Relaxed structures from a DFT study of interstitial B in ScAl7N8 (Cm)

They can include metastable forms and reference structures, such as a clean host or a free molecule. Learned potentials proposed many of the starting structures, and made any amorphous part.

A periodic cell (Al28BN32Sc4, charge -1), relaxed in HSE06:
65
Lattice="-5.0116 6.3218 5.4805 5.0116 6.3218 -5.4805 -5.0257 6.3218 -5.484" pbc="T T T"
Al 0.089 10.972 -8.15
Al -2.477 9.415 -7.293
N -0.581 9.414 -7.349
Al -2.407 12.609 -7.35
N -0.502 12.597 -7.324
Al -0.343 6.416 -5.462
N 1.31 7.333 -5.49
Sc 0.2 9.234 -5.455
N -3.119 9.448 -5.521
N 2.268 9.622 -5.502
Sc -4.933 12.629 -5.486
N -2.873 12.601 -5.517
Al -4.929 15.733 -5.45
N -2.997 15.775 -5.477
Al -2.394 10.968 -4.653
N -0.507 11.028 -4.574
Al -2.402 14.185 -4.598
Al -2.664 7.901 -4.507
N -5.533 8.003 -4.484
N -5.555 11.009 -4.5
N -5.562 14.259 -4.485
N -0.859 7.849 -4.376
Al 2.622 8.079 -4.417
N -5.442 17.18 -4.438
N -3.047 10.928 -2.886
Al 0.056 4.74 -2.757
Al -4.96 11.018 -2.751
Al 0.062 11.016 -2.797
N -3.028 14.2 -2.818
N -3.034 4.701 -2.705
N 1.97 4.682 -2.683
Al -4.981 7.894 -2.698
Al 0.001 7.858 -2.737
N 1.942 7.901 -2.662
Al -4.947 14.183 -2.703
N -3.114 7.889 -2.647
Al -2.431 12.522 -2.113
N -0.542 12.605 -2.026
N -0.486 3.124 -1.887
N -0.583 6.284 -1.914
N -5.618 9.472 -1.918
Al -7.526 12.61 -1.856
N -5.622 12.584 -1.866
Al -2.381 3.121 -1.848
Al -2.475 6.297 -1.828
Al -7.499 9.487 -1.823
Al -2.409 9.469 -1.822
N -0.495 9.464 -1.802
B -2.864 12.552 -0.099
Al -0.013 3.179 -0.009
Al -4.961 6.259 0.012
N -3.013 6.342 0.012
Sc -4.959 9.517 0.001
N -2.893 9.471 0.024
N -8.042 12.612 -0.016
Sc -0.153 12.582 -0.002
Al -2.402 4.801 0.937
N -5.536 7.804 0.923
Al -2.418 7.893 0.934
Al -7.532 11.055 0.951
N -5.629 11.165 0.976
Al -2.274 10.931 1.069
N -3.057 4.716 2.731
Al -4.938 7.862 2.693
N -3.044 7.866 2.729

A periodic cell (Al28BN32Sc4, charge +3), relaxed in DD-RSH-CAM:
65
Lattice="-5.0116 6.3218 5.4805 5.0116 6.3218 -5.4805 -5.0257 6.3218 -5.484" pbc="T T T"
Al 0.135 11.228 -8.111
N -0.667 9.481 -7.673
Al -2.705 9.481 -7.318
Al -2.496 12.669 -7.298
N -0.556 12.69 -7.279
Al -4.844 15.803 -5.676
Sc -0.085 9.481 -5.555
N 2.001 6.307 -5.466
N -3.022 9.481 -5.474
N 1.985 9.482 -5.507
N -3.034 12.666 -5.472
N -2.987 15.803 -5.491
Al 0.022 6.311 -5.435
Al -5.003 9.481 -5.442
Al 2.528 7.932 -4.552
N -0.602 7.828 -4.543
Al -2.5 7.868 -4.543
N -5.613 7.963 -4.522
N -5.613 11 -4.522
Al -2.5 11.094 -4.543
N -0.602 11.134 -4.543
Al -2.445 14.189 -4.537
N -5.644 14.539 -4.372
N -5.644 17.066 -4.372
B -5.78 15.803 -3.65
Al -4.992 7.949 -2.754
Al 0.028 7.879 -2.785
Al -4.992 11.014 -2.754
Al 0.027 11.083 -2.785
N -3.049 4.746 -2.71
Al -0.009 4.778 -2.704
N 1.903 4.764 -2.709
N -3.088 7.914 -2.733
N 1.926 7.893 -2.747
N -3.089 11.048 -2.733
N -3.049 14.216 -2.711
Al -4.876 14.055 -2.631
N -5.643 9.481 -1.958
N -0.606 6.356 -1.895
Al -7.503 9.481 -1.908
N -0.539 9.481 -1.875
N -0.607 12.606 -1.895
Al -2.41 3.159 -1.81
N -0.509 3.159 -1.809
Al -2.478 6.361 -1.841
Al -2.467 9.481 -1.84
Al -7.508 12.615 -1.817
N -5.569 12.595 -1.798
Al -2.479 12.602 -1.84
Al -4.989 6.329 0.046
N -3.01 6.333 0.014
Sc -0.071 6.385 0.042
Sc -5.091 9.482 -0.012
N -3.009 9.481 -0.005
N -8.047 12.617 0.009
Sc -0.072 12.577 0.042
Al -2.483 4.709 0.929
Al -2.651 7.916 0.949
Al -2.651 11.045 0.95
Al -7.456 11.095 0.944
N -5.586 7.802 1.004
N -5.587 11.16 1.004
N -3.087 4.747 2.733
Al -5.02 7.862 2.776
N -3.108 7.876 2.77

A periodic cell (Al28BN32Sc4, charge +2, net moment 1 μB), relaxed in DD-RSH-CAM:
65
Lattice="-5.0116 6.3218 5.4805 5.0116 6.3218 -5.4805 -5.0257 6.3218 -5.484" pbc="T T T"
Al 0.136 11.183 -8.134
N -0.649 9.481 -7.633
Al -2.648 9.481 -7.361
Al -2.49 12.666 -7.298
N -0.545 12.672 -7.29
Sc -0.084 9.481 -5.56
Al -4.846 15.803 -5.621
N 2 6.298 -5.459
Al -4.993 9.481 -5.454
N -3.022 9.481 -5.489
N 1.991 9.481 -5.497
N -3.03 12.665 -5.477
N -2.978 15.803 -5.484
Al 0.033 6.308 -5.435
Al -2.496 7.87 -4.556
Al -2.497 11.092 -4.556
N -0.597 7.826 -4.539
Al 2.531 7.924 -4.55
N -5.61 7.965 -4.523
N -5.611 10.997 -4.523
N -0.598 11.136 -4.54
Al -2.449 14.184 -4.534
N -5.629 14.512 -4.387
N -5.63 17.094 -4.386
B -5.992 15.803 -3.647
Al -4.991 7.942 -2.755
Al 0.026 7.883 -2.777
Al -4.992 11.02 -2.756
Al 0.026 11.079 -2.777
N -3.041 4.745 -2.707
Al -0.008 4.783 -2.703
N 1.888 4.787 -2.697
N -3.087 7.916 -2.745
N 1.927 7.896 -2.743
N -3.087 11.046 -2.745
Al -4.875 14.101 -2.653
N -3.041 14.217 -2.707
N -5.645 9.481 -1.962
N -0.616 6.361 -1.895
Al -7.507 9.481 -1.901
N -0.529 9.481 -1.853
N -0.616 12.601 -1.895
Al -2.415 3.159 -1.804
N -0.519 3.159 -1.814
Al -2.487 6.365 -1.835
Al -2.465 9.481 -1.845
Al -7.501 12.617 -1.818
N -5.557 12.612 -1.809
Al -2.487 12.597 -1.835
Al -4.979 6.332 0.045
N -3.012 6.343 0.021
Sc -0.077 6.394 0.046
Sc -5.091 9.481 -0.014
N -3.032 9.48 -0.044
N -8.041 12.619 0.004
Sc -0.076 12.568 0.046
Al -2.481 4.716 0.931
Al -7.46 11.1 0.947
N -5.593 7.801 1.004
Al -2.601 7.955 0.968
Al -2.601 11.006 0.967
N -5.593 11.161 1.004
N -3.085 4.745 2.738
Al -5.02 7.857 2.777
N -3.124 7.853 2.784

A periodic cell (Al28BN32Sc4, charge +1), relaxed in DD-RSH-CAM:
65
Lattice="-5.0116 6.3218 5.4805 5.0116 6.3218 -5.4805 -5.0257 6.3218 -5.484" pbc="T T T"
Al 0.172 11.164 -8.142
N -0.574 9.482 -7.608
Al -2.577 9.482 -7.459
Al -2.467 12.672 -7.292
N -0.511 12.672 -7.293
Sc -0.066 9.481 -5.557
Al -4.81 15.803 -5.593
Al -4.95 9.482 -5.471
N -2.982 9.48 -5.522
N 2.015 9.483 -5.489
N -3.005 12.671 -5.474
N -2.935 15.804 -5.482
Al 0.08 6.299 -5.429
Al -2.469 7.873 -4.577
Al 2.555 7.917 -4.551
Al -2.469 11.089 -4.578
N -0.567 7.819 -4.539
N -5.584 7.97 -4.532
N -5.584 10.993 -4.53
N -0.568 11.144 -4.538
Al -2.427 14.181 -4.526
N -5.56 14.498 -4.394
N -5.559 17.109 -4.394
B -6.077 15.807 -3.644
Al -4.965 7.943 -2.766
N -3.063 7.916 -2.765
Al 0.049 7.886 -2.773
Al -4.965 11.021 -2.764
N -3.063 11.047 -2.767
Al 0.049 11.077 -2.773
N -3.003 4.75 -2.697
Al 0.007 4.797 -2.697
N 1.879 4.832 -2.671
N 1.952 7.901 -2.741
Al -4.842 14.121 -2.662
N -3.005 14.214 -2.696
N -5.63 9.482 -1.977
N -0.605 6.374 -1.893
Al -7.488 9.482 -1.903
Al -2.449 9.482 -1.864
N -0.606 12.589 -1.895
Al -2.391 3.16 -1.795
N -0.502 3.16 -1.819
Al -2.469 6.378 -1.823
N -0.503 9.481 -1.843
Al -7.479 12.614 -1.813
N -5.523 12.614 -1.811
Al -2.471 12.584 -1.823
N -3.055 9.481 -0.107
N -2.976 6.37 0.036
Sc -0.062 6.401 0.048
Sc -5.085 9.483 -0.026
N -8.017 12.614 0.005
N -2.974 12.596 0.038
Sc -0.062 12.562 0.045
Al -4.933 6.341 0.051
Al -2.457 4.728 0.929
N -5.576 7.801 1.005
Al -2.539 8.047 1.017
Al -2.541 10.916 1.015
Al -7.437 11.105 0.953
N -5.575 11.162 1.007
N -3.06 4.741 2.738
Al -5.006 7.846 2.782
N -3.134 7.811 2.81

A periodic cell (Al28BN32Sc4, net moment 1 μB), relaxed in DD-RSH-CAM:
65
Lattice="-5.0116 6.3218 5.4805 5.0116 6.3218 -5.4805 -5.0257 6.3218 -5.484" pbc="T T T"
Al 0.008 11.125 -8.234
Al -2.519 9.541 -7.355
N -0.637 9.565 -7.413
Al -2.554 12.697 -7.418
N -0.673 12.697 -7.395
Sc -4.994 6.38 -5.508
Al 0.026 6.362 -5.492
N 1.981 6.382 -5.489
Al -4.982 9.491 -5.495
N -3.076 9.494 -5.526
N 2.111 9.546 -5.508
Sc 0.02 9.638 -5.492
N -2.937 12.693 -5.523
Al -4.992 15.907 -5.498
N -3.088 15.896 -5.529
Al -0.652 12.7 -5.436
Al -2.439 7.946 -4.614
N -0.559 7.9 -4.584
Al 2.567 7.964 -4.584
N -5.595 8.027 -4.521
N -5.454 10.976 -4.479
Al -2.646 11.057 -4.515
Al -2.659 14.337 -4.514
N -5.457 14.412 -4.487
N -5.59 17.378 -4.521
N -0.817 11.131 -4.44
N -3.057 4.785 -2.781
Al 0.059 4.768 -2.831
N 1.936 4.775 -2.793
Al -5.002 7.947 -2.751
N -3.053 7.952 -2.779
Al 0.061 7.974 -2.828
N 1.937 7.977 -2.791
Al 0.002 11.141 -2.787
Al -4.981 11.071 -2.69
N -3.111 11.097 -2.679
Al -4.987 14.315 -2.696
N -3.119 14.301 -2.672
Al -2.329 6.364 -2.074
N -0.483 6.372 -2.077
Al -2.414 3.221 -1.851
N -0.508 3.218 -1.853
Al -7.525 9.532 -1.869
N -5.641 9.502 -1.919
Al -2.404 9.532 -1.863
N -0.502 9.53 -1.863
Al -7.449 12.696 -1.881
N -5.55 12.694 -1.859
Al -2.497 12.699 -1.854
N -0.604 12.694 -1.946
N -2.301 6.348 -0.082
Sc -0.074 6.369 -0.057
N -7.942 12.691 -0.053
B -3.646 6.487 0.011
Sc -4.95 9.389 -0.009
N -2.859 9.559 -0.04
Al -2.299 8.096 0.948
Al -7.447 11.11 0.864
N -5.564 11.139 0.89
Al -2.439 11.125 0.896
Al -2.292 4.666 0.955
N -5.855 7.938 1.057
N -3.063 4.808 2.684
Al -5.015 7.93 2.699
N -3.064 7.945 2.685

A periodic cell (Al28BN32Sc4, charge -1, net moment 2 μB), relaxed in DD-RSH-CAM:
65
Lattice="-5.0116 6.3218 5.4805 5.0116 6.3218 -5.4805 -5.0257 6.3218 -5.484" pbc="T T T"
Al 0.072 10.978 -8.164
N -0.58 9.411 -7.355
Al -2.409 12.611 -7.359
Al -2.476 9.421 -7.282
N -0.507 12.603 -7.325
N 1.28 7.207 -5.534
Sc 0.171 9.25 -5.463
Al -5.012 9.504 -5.481
N -3.101 9.468 -5.497
N 2.237 9.606 -5.505
Sc -4.934 12.622 -5.491
N -2.876 12.612 -5.52
N -3.009 15.775 -5.489
Al -0.371 6.405 -5.429
Al -4.937 15.738 -5.449
Al -2.4 10.997 -4.618
N -0.515 11.03 -4.576
Al -2.404 14.197 -4.601
Al -2.661 7.901 -4.501
N -5.511 8.024 -4.471
Al 2.638 8.073 -4.486
N -5.55 11.005 -4.493
N -5.556 14.252 -4.491
N -0.857 7.867 -4.371
N -5.475 17.18 -4.442
Al 0.05 4.743 -2.756
N -3.039 10.999 -2.811
Al 0.079 11.015 -2.808
N -3.026 14.223 -2.814
N -3.051 4.707 -2.704
N 1.968 4.678 -2.687
Al -4.98 7.905 -2.695
Al -0.002 7.865 -2.737
N 1.943 7.902 -2.71
Al -4.967 11.036 -2.738
Al -4.954 14.177 -2.714
N -3.115 7.898 -2.648
Al -2.36 12.609 -2.082
N -0.49 12.608 -2.066
Al -2.376 3.139 -1.85
N -0.481 3.128 -1.873
N -0.586 6.29 -1.916
N -5.619 9.48 -1.915
N -5.635 12.593 -1.857
Al -2.48 6.302 -1.833
Al -7.5 9.481 -1.84
Al -2.405 9.469 -1.816
N -0.494 9.471 -1.803
Al -7.534 12.611 -1.849
Al -4.963 6.262 0.011
N -3.011 6.312 0.011
N -2.896 9.389 0.012
Sc -4.959 9.52 0
B -2.759 12.53 -0.027
N -8.033 12.617 -0.011
Sc -0.198 12.595 -0.017
Al -2.397 4.779 0.935
N -5.541 7.809 0.919
Al -2.412 7.853 0.936
Al -2.317 10.841 1.045
Al -7.547 11.054 0.951
N -5.655 11.15 0.992
N -3.047 4.713 2.726
Al -4.921 7.876 2.682
N -3.036 7.876 2.731

A periodic cell (Al28BN32Sc4, charge -2, net moment 1 μB), relaxed in DD-RSH-CAM:
65
Lattice="-5.0116 6.3218 5.4805 5.0116 6.3218 -5.4805 -5.0257 6.3218 -5.484" pbc="T T T"
Al 0.008 11.021 -8.167
N -0.629 9.443 -7.386
Al -2.43 12.638 -7.372
Al -2.51 9.446 -7.312
N -0.53 12.653 -7.327
Sc 0.038 9.391 -5.477
N -3.031 9.476 -5.482
N 2.1 9.51 -5.46
Sc -4.942 12.621 -5.494
N -2.883 12.645 -5.525
N -3.143 15.779 -5.53
Al -4.961 9.511 -5.448
Al -2.42 11.06 -4.604
N -0.544 11.116 -4.577
Al -2.409 14.278 -4.643
N -0.678 7.767 -4.491
Al -2.575 7.86 -4.537
N -5.572 11.001 -4.486
N -5.571 14.227 -4.5
N -5.496 17.2 -4.455
Al 2.671 8.004 -4.448
N -5.492 8.08 -4.44
N -3.063 14.291 -2.863
Al -0.03 4.75 -2.756
Al 0.025 7.865 -2.763
N -3.044 11.053 -2.823
Al 0.071 11.058 -2.809
N 1.92 4.699 -2.673
N -3.072 7.908 -2.702
N 1.939 7.927 -2.691
Al -4.961 7.959 -2.683
Al -4.968 11.085 -2.692
Al -4.985 14.218 -2.746
N -3.146 4.713 -2.623
N -0.496 12.647 -2.102
Al -2.384 12.697 -2.079
N -0.612 6.324 -1.916
N -5.614 9.521 -1.874
N -0.509 9.483 -1.89
N -5.67 12.673 -1.862
Al -2.427 3.133 -1.82
N -0.515 3.143 -1.805
Al -2.505 6.309 -1.831
Al -7.508 9.508 -1.816
Al -2.402 9.494 -1.85
Al -7.573 12.646 -1.843
B -2.774 12.643 -0.07
N -3.03 6.289 0.015
Al -4.983 6.353 0.008
N -2.753 9.328 -0.026
Al -0.027 9.415 -0.004
Sc -4.827 9.732 0.022
N -3.813 11.645 0.026
N -8.089 12.633 -0.017
Sc -0.334 12.647 -0.02
Al -5.412 12.498 0.053
Al -2.427 4.736 0.935
Al -2.415 7.831 0.933
N -5.536 7.91 0.89
Al -2.397 10.902 1.015
Al -7.755 11.025 0.974
N -5.958 11.047 1.123
N -3.055 4.735 2.724
Al -4.954 7.92 2.662
N -3.07 7.903 2.72

A periodic cell (Al28BN32Sc4, charge -3), relaxed in DD-RSH-CAM:
65
Lattice="-5.0116 6.3218 5.4805 5.0116 6.3218 -5.4805 -5.0257 6.3218 -5.484" pbc="T T T"
Al 0.048 10.986 -8.228
Al -2.421 12.63 -7.727
N -0.61 9.421 -7.403
N -0.495 12.629 -7.379
Al -2.504 9.406 -7.313
Sc -4.898 12.627 -5.569
N -2.857 12.63 -5.615
B 2.039 6.309 -5.456
Sc 0.05 9.371 -5.483
Al -4.948 9.549 -5.512
N -3.026 9.474 -5.503
N 2.102 9.578 -5.481
Al -0.005 12.629 -5.52
Al -4.95 15.713 -5.511
N -3.028 15.785 -5.503
Al -0.049 6.305 -5.439
Sc 4.598 6.308 -5.425
Al -2.603 7.856 -4.551
Al -2.42 11.065 -4.64
N -0.542 11.097 -4.568
Al -2.419 14.194 -4.641
N -0.742 7.803 -4.485
Al 2.653 8.075 -4.455
N -5.461 8.178 -4.494
N -5.577 11.045 -4.541
N -5.577 14.213 -4.544
N -5.464 17.083 -4.492
N 2.923 6.306 -4.153
Al -0.031 4.712 -2.772
Al -0.034 7.901 -2.772
N -3.071 11.031 -2.846
Al -4.98 11.07 -2.767
Al 0.057 11.07 -2.788
Al -4.983 14.19 -2.769
N -3.074 14.227 -2.849
N 1.833 4.549 -2.678
N -3.079 4.696 -2.695
N -3.081 7.919 -2.697
Al -4.965 7.95 -2.748
N 1.83 8.065 -2.68
N -0.546 12.63 -2.064
N -0.633 6.306 -1.962
Al -2.431 12.63 -1.953
N -0.552 3.116 -1.852
Al -2.519 6.309 -1.852
N -5.62 9.516 -1.923
N -0.549 9.498 -1.853
N -5.618 12.63 -1.851
Al -2.442 3.1 -1.828
Al -7.514 9.527 -1.832
Al -2.44 9.513 -1.829
Al -7.538 12.629 -1.796
N -3.06 6.307 -0.013
N -2.913 9.359 -0.002
Sc -4.964 9.565 -0.001
N -8.138 12.629 -0.006
Al -2.435 4.781 0.918
N -5.554 7.838 0.912
Al -2.436 7.835 0.917
Al -7.616 11.081 0.93
Al -2.361 10.86 1.026
N -5.755 11.132 0.998
N -3.053 4.76 2.727
Al -4.955 7.868 2.692
N -3.054 7.851 2.725

A periodic cell (Al28BN32Sc4, charge -1), relaxed in DD-RSH-CAM:
65
Lattice="-5.0116 6.3218 5.4805 5.0116 6.3218 -5.4805 -5.0257 6.3218 -5.484" pbc="T T T"
Al 0.088 10.972 -8.153
N -0.582 9.414 -7.353
Al -2.478 9.414 -7.292
Al -2.404 12.609 -7.35
N -0.502 12.597 -7.325
Al -0.341 6.416 -5.458
N 1.312 7.334 -5.484
Sc 0.198 9.235 -5.458
N -3.117 9.448 -5.52
N 2.264 9.624 -5.5
Sc -4.934 12.627 -5.487
N -2.874 12.601 -5.518
N -2.997 15.776 -5.477
Al -4.929 15.733 -5.448
Al -2.395 10.969 -4.653
N -0.509 11.029 -4.572
Al -2.401 14.184 -4.598
Al -2.656 7.903 -4.506
N -5.538 8.003 -4.483
N -5.557 11.008 -4.499
N -5.563 14.259 -4.488
N -0.856 7.849 -4.377
Al 2.619 8.084 -4.415
N -5.442 17.179 -4.439
N -3.049 10.929 -2.888
Al 0.054 4.74 -2.756
Al -4.962 11.018 -2.753
Al 0.063 11.019 -2.798
N -3.029 14.202 -2.82
N -3.036 4.702 -2.705
N 1.969 4.68 -2.681
Al -4.981 7.896 -2.701
Al -0.001 7.857 -2.737
N 1.941 7.904 -2.661
Al -4.949 14.183 -2.708
N -3.115 7.889 -2.648
Al -2.431 12.523 -2.121
N -0.544 12.605 -2.025
N -0.487 3.123 -1.885
N -0.585 6.284 -1.914
N -5.618 9.472 -1.919
Al -7.523 12.61 -1.857
N -5.622 12.586 -1.864
Al -2.379 3.123 -1.846
Al -2.476 6.298 -1.828
Al -7.499 9.488 -1.824
Al -2.408 9.47 -1.824
N -0.495 9.464 -1.802
B -2.867 12.553 -0.099
Al -0.012 3.177 -0.005
Al -4.961 6.259 0.014
N -3.012 6.34 0.012
Sc -4.96 9.514 0.001
N -2.892 9.468 0.024
N -8.035 12.612 -0.015
Sc -0.144 12.582 -0.001
Al -2.401 4.799 0.936
N -5.538 7.802 0.925
Al -2.417 7.892 0.934
Al -7.53 11.054 0.953
N -5.629 11.165 0.976
Al -2.271 10.922 1.074
N -3.057 4.717 2.731
Al -4.939 7.861 2.694
N -3.045 7.865 2.729

A periodic cell (Al28BN32Sc4, charge -2, atomic moments summing to 0.6 μB), relaxed in r2SCAN:
65
Lattice="-5.0116 6.3218 5.4805 5.0116 6.3218 -5.4805 -5.0257 6.3218 -5.484" pbc="T T T"
Al 0.053 11.008 -8.157
N -0.606 9.446 -7.357
Al -2.434 12.649 -7.37
Al -2.496 9.461 -7.295
N -0.532 12.634 -7.326
N 1.199 7.307 -5.461
Sc 0.185 9.238 -5.453
N -3.146 9.512 -5.529
N 2.272 9.633 -5.508
N -2.875 12.642 -5.522
Sc -4.94 12.668 -5.496
Al -4.957 15.773 -5.452
N -3.029 15.811 -5.482
Al -0.413 6.469 -5.43
Al -2.41 11.011 -4.64
N -0.527 11.062 -4.589
Al -2.42 14.229 -4.602
Al -2.756 7.94 -4.509
N -5.496 8.094 -4.451
Al 2.618 8.055 -4.471
N -5.572 11.058 -4.494
N -5.574 14.291 -4.479
N -5.49 17.196 -4.432
N -0.955 7.917 -4.35
N -3.062 11 -2.855
Al 0.028 4.777 -2.763
Al -0.026 7.896 -2.755
Al 0.06 11.041 -2.819
N -3.044 14.234 -2.819
N -3.07 4.736 -2.703
N 1.939 4.719 -2.695
Al -5.003 7.941 -2.683
N 1.921 7.94 -2.679
Al -4.981 11.072 -2.741
Al -4.966 14.202 -2.688
N -3.146 7.93 -2.623
Al -2.382 12.594 -2.072
N -0.497 12.641 -2.115
Al -2.404 3.15 -1.852
N -0.509 3.161 -1.894
N -0.614 6.32 -1.924
N -5.644 9.522 -1.912
N -5.67 12.615 -1.863
Al -2.504 6.334 -1.83
Al -7.522 9.516 -1.833
Al -2.428 9.51 -1.821
N -0.514 9.501 -1.805
Al -7.577 12.641 -1.841
B -2.765 12.633 -0.07
Al -0.031 3.231 -0.011
Al -4.981 6.293 0.006
N -3.031 6.356 0.015
N -2.903 9.458 0.018
Sc -4.971 9.58 0.002
Sc -0.347 12.634 -0.022
N -8.092 12.655 -0.018
Al -2.416 4.814 0.934
N -5.555 7.849 0.903
Al -2.427 7.908 0.936
Al -7.59 11.106 0.941
Al -2.339 10.965 1.028
N -5.693 11.204 0.993
N -3.068 4.739 2.721
Al -4.937 7.912 2.67
N -3.052 7.91 2.725
